Relaxed structures: amorphous SiO2/HfO2 with an oxide layer of 75% Zr and 25% V

Each slab has the added oxide between SiO2 below and HfO2 above. Learned potentials melted, quenched and relaxed it. DFT then relaxed only its middle, for up to 12 steps.

A slab (Hf24O113Si24V2Zr6), relaxed in r2SCAN:
169
Lattice="10.5 0 0 0 10.5 0 0 0 30" pbc="T T F"
O 8.393 4.509 5.431
O 8.244 7.063 5.42
O 7.973 9.884 5.505
O 0.347 5.81 5.642
O 7.394 2.097 5.773
O 5.726 4.216 5.906
O 3.001 4.612 5.935
Si 9.213 5.822 5.957
O 9.852 1.128 6.109
Si 7.237 3.66 6.209
Si 8.248 0.815 6.281
Si 8.273 8.459 6.262
O 0.649 3.451 6.352
Si 1.443 4.853 6.445
O 4.195 2.248 6.542
Si 4.308 3.884 6.629
O 9.821 8.393 6.699
Si 0.405 1.994 6.989
O 1.873 1.411 7.24
O 1.326 9.439 7.509
Si 3.43 1.327 7.629
O 9.158 5.789 7.584
O 7.431 8.527 7.677
O 3.8 10.243 7.734
O 7.784 0.582 7.835
O 7.485 3.846 7.822
O 1.698 5.361 7.976
Si 0.031 8.687 8.101
O 4.382 4.26 8.233
O 3.086 7.684 8.296
O 10.147 2.132 8.384
Si 2.68 9.255 8.357
Si 8.338 4.94 8.68
Si 7.905 9.722 8.716
Si 1.965 6.646 8.915
O 0.535 7.417 8.972
O 9.495 9.501 9.046
O 3.798 1.893 9.101
Si 4.32 3.348 9.597
O 9.48 4.233 9.608
O 7.335 5.503 9.85
O 2.41 9.795 9.848
Si 10.018 2.732 9.851
O 7.02 9.725 10.034
O 5.791 3.413 10.22
O 2.345 6.555 10.486
O 9.015 1.739 10.638
O 0.91 2.761 10.636
O 3.304 3.649 10.831
Si 6.715 4.497 11.001
O 4.713 10.1 11.153
Si 3.119 10.192 11.237
Si 6.312 10.157 11.418
Si 2.198 2.695 11.59
O 2.645 1.127 11.783
O 6.753 1.155 11.828
O 7.786 3.637 11.844
Si 8.093 2.053 11.929
Si 2.632 7.326 11.887
O 5.881 5.249 12.126
O 4.173 7.083 12.201
O 2.481 8.968 12.181
O 9.341 7.464 12.634
O 6.783 9.146 12.589
O 1.907 3.292 13.05
O 1.63 6.615 12.959
Si 5.02 6.094 13.169
O 8.912 1.744 13.28
V 10.301 7.145 13.832
O 6.053 7.012 14.046
Si 6.078 8.666 13.968
O 4.609 9.24 13.975
Hf 1.967 4.943 14.108
O 3.937 5.282 14.051
O 10.372 5.336 14.152
O 0.715 8.615 14.334
Zr 2.768 9.447 14.716
V 8.738 1.64 15.044
O 3.554 0.752 15.154
O 7.133 1.217 15.217
O 9.67 0.206 15.341
O 6.922 8.996 15.333
O 9.185 3.24 15.501
O 9.372 7.249 15.463
O 3.056 7.703 15.598
O 5.388 3.314 15.823
O 1.62 5.35 16.031
Zr 9.74 5.101 16.195
Zr 10.306 9.036 16.221
O 7.708 5.433 16.439
O 1.646 9.905 16.417
Zr 3.943 2.073 16.487
O 1.947 2.555 16.635
Hf 7.134 7.41 16.673
O 5.351 6.39 16.815
Zr 7.011 0.083 17.038
Zr 3.23 6.358 16.994
Hf 6.069 4.421 17.245
O 8.564 1.312 17.329
O 8.556 8.862 17.442
O 5.554 1.325 17.578
O 3.909 4.264 17.642
O 10.378 3.801 17.759
O 5.986 8.908 17.797
Si 1.123 2.754 17.965
O 9.862 6.206 18.042
O 0.485 8.583 18.201
O 3.371 0.896 18.403
O 3.541 7.931 18.372
Hf 1.71 10.341 18.426
O 0.425 1.358 18.478
O 7.407 3.66 18.765
O 7.365 7.034 18.824
O 2.045 5.852 18.854
Hf 8.812 1.59 19.242
O 5.475 5.348 19.152
Hf 9.275 7.892 19.246
O 1.8 3.42 19.3
O 7.04 0.647 19.373
Hf 5.432 7.762 19.387
Hf 0.164 4.945 19.472
Hf 5.071 0.885 19.603
Hf 3.571 4.517 19.659
Hf 2.31 7.721 20.005
O 9.43 10.135 19.957
O 4.533 2.774 20.216
Hf 7.169 5.047 20.178
O 1.978 9.628 20.188
O 9.781 3.028 20.327
O 9.008 5.831 20.402
O 3.923 6.496 20.427
O 0.485 7.012 20.439
O 4.918 9.477 20.471
O 6.306 6.996 21.29
O 8.596 8.145 21.442
O 7.866 3.96 21.742
O 2.9 4.522 21.87
Hf 9.325 10.052 21.944
O 2.918 1.142 22.029
O 5.531 1.14 21.979
O 8.238 1.245 22.007
O 5.428 4.587 21.988
O 2.968 7.992 21.994
O 0.146 4.615 22.212
Hf 9.976 6.611 22.195
Hf 4.408 2.869 22.365
Hf 4.514 6.402 22.395
O 0.218 0.956 22.537
Hf 9.576 2.813 22.472
O 0.24 8.559 22.742
Hf 4.315 10.081 22.708
Hf 7.089 7.823 23.067
O 5.113 8.35 23.197
Hf 7 4.515 23.391
O 8.393 6.248 23.403
Hf 6.868 1.202 23.544
Hf 1.694 4.617 23.515
O 7.828 9.723 23.506
Hf 1.793 1.338 23.676
Hf 1.934 7.964 23.652
O 3.041 2.939 23.906
O 5.762 2.954 23.873
O 3.119 6.23 23.914
O 5.963 6.189 23.893
O 8.237 2.872 24.025
O 0.664 6.373 23.956
O 0.563 2.947 24.078
O 2.495 9.919 24.101
O 5.252 0.259 24.283

A slab (Hf24O113Si24V2Zr6), relaxed in r2SCAN:
169
Lattice="10.5 0 0 0 10.5 0 0 0 29" pbc="T T F"
O 4.413 2.258 5.017
O 3.94 5.146 5.067
O 2.058 3.404 5.206
O 4.41 7.723 5.321
O 5.436 10.142 5.408
O 2.868 0.084 5.478
O 1.858 6.798 5.476
O 9.622 7.086 5.525
Si 3.628 3.621 5.551
O 0.536 1.276 5.714
O 7.02 7.79 5.683
Si 4.308 0.776 5.766
Si 3.434 6.524 5.803
O 0.703 9.109 5.895
O 10.113 3.799 6.046
Si 5.616 8.594 5.972
Si 0.883 2.815 6.135
O 7.891 5.193 6.156
Si 0.564 7.515 6.153
Si 1.424 10.497 6.214
Si 8.194 6.815 6.277
Si 8.693 3.921 6.82
O 8.135 2.381 6.868
O 3.928 3.719 7.14
O 4.317 1.161 7.357
O 3.536 6.479 7.413
O 5.439 8.671 7.589
O 1.507 2.741 7.651
O 0.491 7.145 7.749
O 1.609 0.13 7.836
O 6.822 0.281 7.885
O 8.406 7.182 7.857
Si 4.563 2.6 8.094
Si 7.302 1.797 8.152
O 6.127 2.892 8.192
O 8.848 4.271 8.38
Si 1.221 1.483 8.638
Si 6.03 9.64 8.739
O 10.134 1.554 8.83
Si 9.74 7.282 8.796
Si 3.637 6.553 8.99
O 5.224 6.595 9.447
O 9.837 8.738 9.508
O 4.071 2.66 9.601
O 7.82 1.708 9.698
O 3.004 5.221 9.67
O 2.767 7.767 9.668
O 7.065 8.923 9.764
O 4.848 10.125 9.758
Si 8.838 4.688 9.937
O 9.703 6.09 9.923
O 1.858 1.556 10.12
Si 9.348 1.794 10.218
O 7.297 4.995 10.382
O 9.48 3.371 10.725
Si 6.021 5.94 10.715
Si 3.159 2.213 10.84
Si 9.978 9.35 11.015
O 9.833 0.496 11.105
Si 2.36 7.957 11.248
Si 3.252 5.073 11.271
Si 7.123 8.673 11.364
Si 4.557 10.114 11.371
O 4.865 5.131 11.514
O 0.897 8.66 11.511
O 3.96 1.091 11.69
O 2.779 3.566 11.687
O 6.628 7.148 11.651
O 3.518 8.949 11.812
O 2.464 6.411 11.912
O 8.651 8.871 11.851
O 6.03 9.717 12.086
O 9.168 6.021 12.94
O 1.706 0.412 13.776
O 5.423 6.048 13.884
Zr 7.607 6.029 14.18
Zr 0.171 6.152 14.207
O 4.374 0.151 14.262
O 7.376 8.26 14.548
O 1.434 7.662 14.621
O 7.801 4.132 14.659
O 0.754 4.396 14.74
Zr 6.185 9.916 14.791
V 2.836 0.648 14.875
O 7.007 1.185 15.018
O 2.771 2.284 15.448
V 4.929 6.461 15.423
O 4.564 8.178 15.378
O 9.214 6.618 15.479
Zr 7.959 2.677 15.987
O 3.384 5.903 15.969
Zr 2.576 8.054 16.093
O 9.883 2.134 16.228
Hf 1.136 3.124 16.189
O 6.404 6.006 16.169
O 9.805 9.693 16.238
O 2.514 10.107 16.324
Zr 8.423 8.35 16.464
O 6.733 9.59 16.676
O 7.693 3.914 17.616
O 1.448 4.306 17.715
Hf 9.951 0.445 17.822
O 1.844 7.21 17.761
O 7.971 1.394 17.886
O 1.293 1.684 17.914
O 4.714 4.255 18.006
O 7.918 6.938 17.959
O 4.66 1.456 18.137
O 4.727 6.765 18.105
O 4.492 9.491 18.102
Hf 3.068 5.436 18.304
Hf 6.436 5.436 18.31
Hf 6.267 0.158 18.416
Hf 2.858 0.187 18.526
O 8.674 9.438 18.496
O 0.924 9.718 18.602
Hf 8.182 2.852 19.497
Hf 4.694 2.889 19.583
Hf 1.072 2.973 19.575
O 9.856 3.941 19.596
Hf 1.28 8.014 19.604
Hf 4.658 8.105 19.608
Hf 8.107 7.953 19.661
O 2.901 4.007 19.782
O 6.476 4.013 19.836
O 6.39 9.212 19.794
O 9.903 1.412 19.869
O 6.437 1.466 20.044
O 2.899 6.663 20.026
O 9.975 7.166 20.028
O 2.934 9.226 19.975
O 2.893 1.489 20.065
O 6.429 6.672 20.061
O 1.171 2.637 21.71
O 4.672 2.635 21.708
O 8.173 2.635 21.708
O 1.171 7.888 21.718
O 4.67 7.886 21.712
O 8.176 7.884 21.715
O 1.174 0.11 21.907
O 4.674 0.109 21.905
O 8.177 0.108 21.907
O 1.173 5.362 21.91
O 4.672 5.361 21.909
O 8.175 5.359 21.908
Hf 2.924 1.224 22.193
Hf 6.426 1.222 22.192
Hf 9.925 1.224 22.194
Hf 2.923 6.476 22.2
Hf 6.424 6.473 22.199
Hf 9.924 6.476 22.202
Hf 1.172 3.888 23.296
Hf 4.673 3.886 23.294
Hf 8.174 3.886 23.294
Hf 1.174 9.14 23.3
Hf 4.674 9.139 23.296
Hf 8.176 9.138 23.298
O 2.925 2.593 23.663
O 6.423 2.594 23.662
O 9.921 2.592 23.667
O 2.922 5.034 23.724
O 6.423 5.034 23.721
O 9.924 5.033 23.724
O 2.929 7.844 23.672
O 6.421 7.845 23.667
O 9.922 7.843 23.676
O 2.923 10.286 23.72
O 6.425 10.286 23.719
O 9.926 10.285 23.723

A slab (Hf24O113Si24V2Zr6), relaxed in r2SCAN:
169
Lattice="10.5 0 0 0 10.5 0 0 0 29" pbc="T T F"
O 0.461 9.756 5.092
O 0.655 1.933 5.197
O 9.621 7.134 5.287
O 3.019 0.403 5.524
O 9.746 4.379 5.591
Si 1.363 0.512 5.701
Si 9.87 8.713 5.785
O 8.379 9.39 5.775
Si 10.28 2.947 6.182
Si 9.252 5.818 6.235
O 5.738 10.232 6.204
O 7.651 5.815 6.64
O 3.642 8.702 6.643
Si 4.124 10.233 6.582
O 8.962 2.128 6.72
O 4.944 6.432 6.718
Si 7.14 9.61 6.832
O 2.16 6.698 7.181
O 0.056 8.493 7.238
O 1.25 0.537 7.317
Si 6.43 6.566 7.433
Si 3.674 7.267 7.353
O 0.745 3.134 7.497
O 6.796 8.162 7.496
O 10.139 5.967 7.591
Si 0.728 7.141 7.834
O 7.773 0.113 7.946
O 4.055 0.388 8.075
Si 8.644 1.46 8.172
Si 0.999 1.764 8.354
O 3.961 7.389 8.948
O 10.063 1.297 8.964
O 6.143 5.999 8.954
O 7.869 2.486 9.177
O 2.248 1.87 9.342
O 0.947 7.273 9.414
Si 3.471 0.788 9.524
Si 5.225 7.01 9.898
O 4.681 1.502 10.34
O 6.025 8.346 10.307
O 2.878 10.078 10.42
Si 8.471 2.813 10.649
O 9.718 3.849 10.651
Si 0.825 7.048 10.994
O 8.108 9.615 11.008
O 0.296 10.099 10.981
O 4.365 3.955 11.297
O 4.768 6.43 11.33
O 8.975 1.507 11.423
O 1.035 5.515 11.491
O 9.833 7.467 11.475
Si 1.773 9.674 11.546
O 7.318 3.458 11.569
Si 6.856 8.788 11.622
Si 9.341 10.463 11.595
Si 4.375 2.385 11.654
O 1.865 8.057 11.708
Si 10.392 4.462 12.003
O 2.924 2.05 12.19
Si 4.582 5.19 12.318
O 7.436 7.455 12.406
O 5.926 9.665 12.621
Si 8.938 6.933 12.713
O 9.221 5.326 12.793
O 5.482 2.165 12.88
O 0.464 3.315 12.984
Si 6.662 3.348 13.031
O 1.893 10.348 13.009
O 5.865 4.758 13.246
O 9.389 10.27 13.197
O 3.335 5.471 13.33
Zr 1.717 1.906 13.701
O 9.473 7.516 14.137
O 7.597 2.907 14.266
O 3.627 8.975 14.375
Zr 5.258 10.177 14.421
O 3.555 1.03 14.821
Si 2.984 5.047 14.849
O 2.628 3.414 14.912
O 7.337 9.261 14.876
Zr 9.623 9.706 15.001
O 0.851 0.603 15.092
V 2.254 9.765 15.066
O 0.943 8.608 15.235
O 1.759 5.804 15.571
O 4.325 4.999 15.734
Zr 10.441 6.711 15.818
O 5.871 1.175 15.92
Zr 4.214 2.662 16.121
O 6.427 6.782 16.125
Zr 7.637 2.292 16.171
O 8.928 0.627 16.333
O 9.262 5.308 16.284
V 7.08 8.293 16.318
O 5.402 9.243 16.313
O 6.012 3.518 16.622
O 8.898 8.239 16.587
O 2.722 9.851 16.688
Hf 5.494 5.278 17.511
Hf 5.571 0.047 17.838
O 8.283 3.314 17.785
O 3.623 3.889 17.828
O 3.945 1.441 17.872
O 0.45 6.618 17.97
O 0.534 4.061 18.134
O 3.894 6.471 18.137
O 0.446 9.382 18.078
O 7.307 1.07 18.216
O 6.903 8.88 18.152
O 0.519 1.312 18.273
Hf 9.223 5.09 18.306
Hf 9.321 0.129 18.367
Hf 2.151 5.23 18.437
O 7.332 5.987 18.375
Hf 2.164 10.48 18.544
O 4.237 9.562 18.943
O 5.751 3.907 19.298
Hf 7.412 2.649 19.612
Hf 4.015 2.725 19.61
Hf 7.504 7.595 19.626
Hf 0.336 7.962 19.568
Hf 0.451 2.751 19.689
Hf 3.806 7.796 19.692
O 9.045 9.039 19.667
O 2.059 9.018 19.923
O 9.167 3.841 19.987
O 2.268 3.897 19.957
O 9.256 6.53 20.038
O 9.177 1.306 20.065
O 2.309 1.358 20.096
O 5.624 1.423 20.107
O 2.096 6.539 20.055
O 5.634 6.998 20.163
O 0.424 2.519 21.769
O 3.921 2.52 21.766
O 7.423 2.521 21.767
O 0.427 7.772 21.762
O 3.924 7.771 21.764
O 7.427 7.772 21.763
O 0.421 5.244 21.963
O 3.924 5.244 21.962
O 7.422 5.244 21.961
O 0.423 10.492 21.963
O 3.923 10.493 21.959
O 7.426 10.495 21.961
Hf 5.674 1.108 22.248
Hf 2.173 6.357 22.247
Hf 5.673 6.359 22.248
Hf 9.171 6.357 22.249
Hf 2.173 1.107 22.251
Hf 9.175 1.109 22.252
Hf 3.923 9.022 23.349
Hf 7.425 9.022 23.349
Hf 0.422 3.771 23.353
Hf 3.923 3.771 23.351
Hf 7.421 3.771 23.351
Hf 0.424 9.019 23.35
O 2.174 2.476 23.724
O 5.673 2.475 23.721
O 9.175 2.477 23.724
O 2.173 7.726 23.718
O 5.676 7.727 23.719
O 9.174 7.726 23.72
O 2.173 4.917 23.774
O 5.673 4.917 23.776
O 9.17 4.917 23.777
O 2.174 10.167 23.776
O 5.673 10.167 23.773
O 9.173 10.168 23.778

A slab (Hf24O113Si24V2Zr6), relaxed in r2SCAN:
169
Lattice="10.5 0 0 0 10.5 0 0 0 30" pbc="T T F"
O 3.448 8.718 5.481
O 0.634 7.739 5.636
O 6.03 9.548 5.611
O 8.596 8.468 5.969
O 4.009 0.845 6.077
O 7.993 0.663 6.242
Si 2.166 7.961 6.207
Si 4.506 9.771 6.192
O 9.42 3.087 6.361
O 2.666 6.396 6.433
Si 7.485 9.611 6.384
O 3.148 3.468 6.545
O 9.349 5.873 6.452
Si 9.773 7.464 6.525
O 10.472 0.589 6.627
Si 9.185 1.55 6.92
Si 3.411 1.947 7.14
Si 2.521 4.906 7.141
Si 9.834 4.478 7.166
O 0.948 4.583 7.315
O 1.863 9.152 7.321
Si 1.078 0.036 7.683
O 2.069 1.305 7.798
O 4.611 9.432 7.79
O 7.209 9.273 7.947
O 10.144 7.732 8.102
O 4.399 2.02 8.437
O 8.902 1.745 8.521
O 3.348 5.159 8.498
O 9.188 4.302 8.655
Si 5.838 8.989 8.744
O 0.243 10.16 9.022
O 5.655 7.423 9.133
O 5.888 4.521 9.244
Si 10.435 8.622 9.415
Si 5.145 3.028 9.564
Si 9.083 2.971 9.624
Si 6.109 6.06 9.918
Si 3.009 4.729 10.021
O 7.741 6.234 10.008
O 1.611 3.959 10.084
O 5.708 9.815 10.096
O 1.141 7.884 10.169
O 6.1 1.925 10.27
O 9.132 8.735 10.359
O 10.285 2.412 10.557
O 4.031 3.608 10.591
O 8.063 3.412 10.84
O 3.011 6.114 10.798
Si 6.117 0.52 11.075
Si 1.067 3.029 11.304
Si 2.205 7.418 11.274
O 5.6 6.253 11.447
O 9.913 6.133 11.463
Si 8.351 6.446 11.46
O 7.601 0.079 11.6
O 3.171 8.646 11.556
Si 8.592 9.315 11.772
O 1.922 1.926 12.076
O 5.086 0.506 12.305
O 7.873 7.842 12.255
Si 7.725 3.675 12.41
O 0.817 4.166 12.489
O 7.72 5.363 12.554
Si 0.401 5.719 12.687
O 1.521 6.875 12.661
O 6.247 3.172 12.829
O 9.774 9.706 12.764
Zr 3.941 9.596 13.051
Hf 6.066 6.626 13.395
O 8.781 3.239 13.502
O 5.101 8.262 13.812
Zr 2.111 1.809 14.116
O 5.117 5.114 14.139
O 10.154 5.691 14.108
Si 5.347 3.506 14.169
O 2.476 10.235 14.241
O 10.497 1.448 14.258
O 3.978 2.659 14.264
V 9.706 10.37 14.496
O 8.137 10.479 14.713
O 10.454 8.68 15.017
Zr 9.989 3.632 15.062
O 7.405 7.049 15.064
O 1.468 3.451 15.263
O 6.322 3.221 15.466
Zr 9.388 7.02 15.536
O 2.042 1.213 16.209
O 1.882 7.45 16.315
Zr 1.618 9.649 16.324
O 10.174 0.085 16.426
O 4.645 7.201 16.419
O 9.596 5.216 16.514
O 9.365 2.795 16.767
Si 6.153 2.454 16.877
O 3.142 4.913 16.903
O 7.044 1.091 17.029
O 4.611 1.94 16.963
Hf 2.677 2.886 17.049
Zr 6.498 7.745 16.959
V 3.166 6.615 17.08
O 3.494 9.695 17.08
O 8.721 7.862 17.253
Hf 8.913 1.001 17.668
O 6.447 3.285 18.217
O 6.515 6.375 18.219
Hf 4.519 0.229 18.295
O 1.111 3.338 18.285
O 0.966 9.338 18.345
O 6.125 9.327 18.272
Hf 9.775 4.247 18.384
O 0.178 6.178 18.758
O 2.98 6.931 18.764
O 3.061 1.779 18.852
Hf 9.874 8.074 18.917
O 8.809 9.997 19.09
O 8.963 2.341 19.225
O 8.334 4.749 19.712
O 3.715 9.921 19.892
Hf 7.17 2.929 20.036
Hf 1.766 5.982 20.124
Hf 6.933 6.174 20.147
Hf 7.099 9.491 20.111
Hf 1.834 9.791 20.141
Hf 1.929 2.844 20.152
O 3.03 4.473 20.16
O 8.381 7.732 20.172
O 6.322 0.95 20.302
O 0.927 0.983 20.624
O 0.503 4.358 20.597
O 0.826 7.992 20.598
O 5.963 4.455 20.685
O 5.897 7.924 20.67
O 1.882 2.698 22.273
O 7.132 2.688 22.274
O 1.885 6.186 22.267
O 7.134 6.19 22.27
O 1.884 9.689 22.272
O 7.135 9.684 22.273
O 4.607 2.687 22.466
O 9.855 2.692 22.464
O 4.609 6.187 22.463
O 9.858 6.19 22.46
O 4.609 9.687 22.464
O 9.86 9.693 22.466
Hf 0.473 0.943 22.756
Hf 5.723 0.937 22.757
Hf 0.475 4.441 22.754
Hf 5.724 4.439 22.756
Hf 0.476 7.939 22.751
Hf 5.727 7.937 22.757
Hf 3.139 2.689 23.855
Hf 8.389 2.689 23.857
Hf 3.14 6.187 23.852
Hf 8.392 6.188 23.854
Hf 3.14 9.686 23.854
Hf 8.39 9.687 23.855
O 1.846 0.945 24.226
O 7.096 0.938 24.227
O 1.847 4.445 24.229
O 7.098 4.442 24.227
O 1.848 7.938 24.223
O 7.099 7.939 24.23
O 4.286 0.936 24.279
O 9.537 0.94 24.282
O 4.289 4.438 24.28
O 9.54 4.44 24.279
O 4.289 7.937 24.28
O 9.54 7.938 24.276

A slab (Hf24O113Si24V2Zr6), relaxed in r2SCAN:
169
Lattice="10.5 0 0 0 10.5 0 0 0 29" pbc="T T F"
O 6.463 9.793 5.048
O 0.962 0.732 5.102
O 8.982 10.395 5.109
O 3.79 0.089 5.33
O 9.45 2.54 5.35
O 8.366 7.775 5.286
O 7.145 3.904 5.429
Si 7.912 9.303 5.627
Si 9.97 1.032 5.709
O 9.337 5.275 5.659
O 4.889 5.607 5.732
O 4.597 8.189 5.776
Si 5.062 9.721 5.886
Si 2.286 0.317 5.966
O 4.737 3.018 5.972
Si 8.681 3.822 5.997
Si 5.747 4.28 6.164
Si 9.066 6.73 6.341
Si 4.341 6.861 6.637
O 0.046 7.358 6.671
O 1.889 9.407 6.677
O 2.49 1.681 6.839
O 2.732 6.909 6.982
Si 3.699 2.698 7.162
Si 1.471 7.931 7.235
O 9.979 0.842 7.325
O 7.829 9.237 7.261
O 5.452 10.163 7.425
O 8.748 3.639 7.617
O 8.011 6.479 7.601
O 3.157 4.156 7.702
O 6.177 4.528 7.715
O 5.326 6.929 7.947
O 0.675 4.201 8.341
Si 6.609 5.971 8.321
Si 6.807 9.943 8.315
O 4.516 2.015 8.381
O 7.67 0.729 8.801
Si 9.312 0.796 8.804
O 1.145 8.048 8.813
Si 9.724 3.7 8.912
Si 2.156 4.077 9.011
O 2.697 0.123 9.461
O 9.734 2.191 9.533
O 9.833 9.945 9.53
Si 3.545 1.513 9.559
O 6.3 9.036 9.561
O 2.339 2.601 9.66
O 7.118 6.038 9.857
Si 0.12 8.586 9.944
O 9.315 4.75 10.079
O 2.491 5.025 10.3
O 9.526 7.426 10.328
Si 8.584 6.104 10.598
O 4.548 1.446 10.82
Si 5.468 8.801 10.93
Si 2.533 9.9 10.926
O 3.85 8.963 10.958
O 1.165 9.043 11.12
O 5.557 7.272 11.491
Si 2.706 4.635 11.897
O 6.137 9.748 12.033
O 2.579 0.571 12.075
O 3.591 3.308 12.192
O 8.335 6.055 12.22
Si 3.8 1.698 12.267
O 1.314 4.302 12.632
O 3.493 5.907 12.577
Si 4.815 6.784 12.842
O 9.6 2.508 13.322
O 4.791 1.285 13.45
O 5.99 5.857 13.554
Si 7.569 6.458 13.583
O 4.607 8.069 13.847
Zr 5.644 10.073 13.878
O 7.042 3.588 13.953
O 7.558 8.011 14.019
V 8.136 2.349 14.178
Zr 0.821 3.187 14.217
O 7.356 0.757 14.3
O 2.274 1.923 14.274
O 8.009 5.818 15.057
O 1.138 4.963 15.187
O 3.874 10.12 15.396
O 3.983 4.673 15.486
Hf 6.179 4.633 15.587
O 2.674 7.099 15.685
O 8.603 2.399 15.794
O 6.283 9.399 15.85
Hf 2.454 0.968 16.018
V 2.544 5.439 15.974
Zr 4.32 8.269 16.008
Zr 7.729 7.78 16.146
O 5.719 6.658 16.175
O 5.906 2.754 16.278
O 8.815 9.556 16.325
O 1.161 10.051 16.289
Hf 7.566 0.607 16.418
O 0.949 2.452 16.416
O 7.007 4.854 17.603
O 3.602 1.448 17.734
O 2.03 5.265 17.673
O 9.371 7.57 17.723
Zr 10.416 9.606 17.755
O 9.075 0.996 17.921
O 4.078 7.778 17.968
O 6.849 7.926 18
O 6.464 0.803 18.052
Hf 0.072 2.514 18.242
Hf 5.351 2.571 18.163
O 9.78 4.449 18.162
O 4.486 4.468 18.208
Zr 5.616 6.276 18.384
Hf 0.275 6.256 18.523
O 1.246 8.17 18.493
O 1.034 0.643 18.741
O 1.649 3.006 19.406
O 6.883 2.819 19.532
Hf 8.127 4.46 19.467
Hf 7.864 0.866 19.645
Hf 2.767 1.106 19.591
Hf 2.957 4.535 19.565
Hf 2.894 7.89 19.595
Hf 8.031 8.06 19.63
O 9.459 9.625 19.821
O 6.961 6.153 19.877
O 4.13 2.661 20.043
O 9.369 2.655 20.024
O 1.677 6.125 19.978
O 4.22 6.276 20.049
O 3.569 9.769 19.971
O 9.466 6.257 20.05
O 6.946 9.668 20.064
O 3.001 0.968 21.71
O 8.254 0.974 21.695
O 3.001 4.457 21.716
O 8.254 4.47 21.696
O 3.003 7.956 21.709
O 8.256 7.968 21.693
O 0.278 0.97 21.905
O 5.524 0.97 21.893
O 0.279 4.468 21.908
O 5.526 4.468 21.899
O 0.282 7.97 21.9
O 5.527 7.966 21.889
Hf 4.406 2.718 22.195
Hf 9.663 2.72 22.187
Hf 4.409 6.216 22.194
Hf 9.664 6.22 22.183
Hf 4.411 9.716 22.187
Hf 9.666 9.72 22.184
Hf 1.746 0.966 23.296
Hf 6.995 0.97 23.278
Hf 1.744 4.465 23.3
Hf 6.998 4.47 23.281
Hf 1.746 7.965 23.294
Hf 6.997 7.969 23.276
O 8.286 6.223 23.648
O 8.285 9.72 23.645
O 0.594 2.717 23.724
O 3.037 2.71 23.674
O 5.846 2.72 23.715
O 8.285 2.723 23.653
O 0.594 6.22 23.721
O 3.036 6.214 23.669
O 5.846 6.223 23.715
O 0.595 9.717 23.722
O 3.038 9.711 23.657
O 5.846 9.72 23.708
